Relaxed crystal structures

LiZrAs2 (P4/nmm), relaxed in r2SCAN:
{"group": "P4/nmm", "origin": 2, "cell": {"a": 3.783, "c": 9.887}, "sites": [["Zr", "2c", 0.25, 0.25, 0.2904], ["Li", "2a", 0.75, 0.25, 0], ["As", "2b", 0.75, 0.25, 0.5], ["As", "2c", 0.25, 0.25, 0.8213]]}

SbAs (R3m), relaxed in r2SCAN:
{"group": "R3m", "cell": {"a": 4.06, "c": 11.229}, "sites": [["Sb", "3a", 0, 0, 0.23], ["As", "3a", 0, 0, 0.7732]]}

SnSbAs2 (R3m), relaxed in r2SCAN:
{"group": "R3m", "cell": {"a": 4.019, "c": 22.181}, "sites": [["Sn", "3a", 0, 0, 0], ["As", "3a", 0, 0, 0.2306], ["Sb", "3a", 0, 0, 0.4984], ["As", "3a", 0, 0, 0.7272]]}

SnSbAs2 (R-3m), relaxed in r2SCAN:
{"group": "R-3m", "cell": {"a": 4.086, "c": 20.058}, "sites": [["Sn", "3a", 0, 0, 0], ["Sb", "3b", 0, 0, 0.5], ["As", "6c", 0, 0, 0.2506]]}

CaCuAs2 (P4/nmm), relaxed in r2SCAN:
{"group": "P4/nmm", "origin": 2, "cell": {"a": 3.874, "c": 10.5}, "sites": [["Ca", "2c", 0.25, 0.25, 0.2648], ["Cu", "2a", 0.75, 0.25, 0], ["As", "2b", 0.75, 0.25, 0.5], ["As", "2c", 0.25, 0.25, 0.8582]]}

LaFeAs2 (P4/nmm), relaxed in r2SCAN:
{"group": "P4/nmm", "origin": 2, "cell": {"a": 3.938, "c": 10.834}, "sites": [["La", "2c", 0.25, 0.25, 0.2715], ["Fe", "2a", 0.75, 0.25, 0], ["As", "2b", 0.75, 0.25, 0.5], ["As", "2c", 0.25, 0.25, 0.8525]]}

LaCoAs2 (P4/nmm), no spin, relaxed in r2SCAN:
{"group": "P4/nmm", "origin": 2, "cell": {"a": 3.913, "c": 10.423}, "sites": [["La", "2c", 0.25, 0.25, 0.2627], ["Co", "2a", 0.75, 0.25, 0], ["As", "2b", 0.75, 0.25, 0.5], ["As", "2c", 0.25, 0.25, 0.8759]]}

PbSnAs2 (P3m1), relaxed in r2SCAN:
{"group": "P3m1", "cell": {"a": 4.235, "c": 7.735}, "sites": [["As", "1a", 0, 0, 0], ["Sn", "1b", "1/3", "2/3", 0.1487], ["As", "1b", "1/3", "2/3", 0.4826], ["Pb", "1c", "2/3", "1/3", 0.6572]]}

TlSnAs2 (P3m1), relaxed in r2SCAN:
{"group": "P3m1", "cell": {"a": 4.265, "c": 7.184}, "sites": [["As", "1a", 0, 0, 0], ["Sn", "1b", "1/3", "2/3", 0.1654], ["As", "1b", "1/3", "2/3", 0.5249], ["Tl", "1c", "2/3", "1/3", 0.6898]]}

PbBiAs2 (R3m), relaxed in r2SCAN:
{"group": "R3m", "cell": {"a": 4.167, "c": 21.92}, "sites": [["Pb", "3a", 0, 0, 0], ["As", "3a", 0, 0, 0.2338], ["Bi", "3a", 0, 0, 0.497], ["As", "3a", 0, 0, 0.7355]]}

BiSbAs2 (R3m), relaxed in r2SCAN:
{"group": "R3m", "cell": {"a": 4.122, "c": 22.605}, "sites": [["Sb", "3a", 0, 0, 0], ["As", "3a", 0, 0, 0.2351], ["Bi", "3a", 0, 0, 0.5035], ["As", "3a", 0, 0, 0.727]]}

PbSnAs2 (P3m1), relaxed in r2SCAN:
{"group": "P3m1", "cell": {"a": 4.323, "c": 7.432}, "sites": [["Sn", "1b", "1/3", "2/3", 0], ["As", "1a", 0, 0, 0.1614], ["As", "1a", 0, 0, 0.4869], ["Pb", "1c", "2/3", "1/3", 0.6619]]}

RbTaAs2 (R-3m), relaxed in r2SCAN:
{"group": "R-3m", "cell": {"a": 3.72, "c": 24.834}, "sites": [["Rb", "3a", 0, 0, 0], ["Ta", "3b", 0, 0, 0.5], ["As", "6c", 0, 0, 0.2284]]}
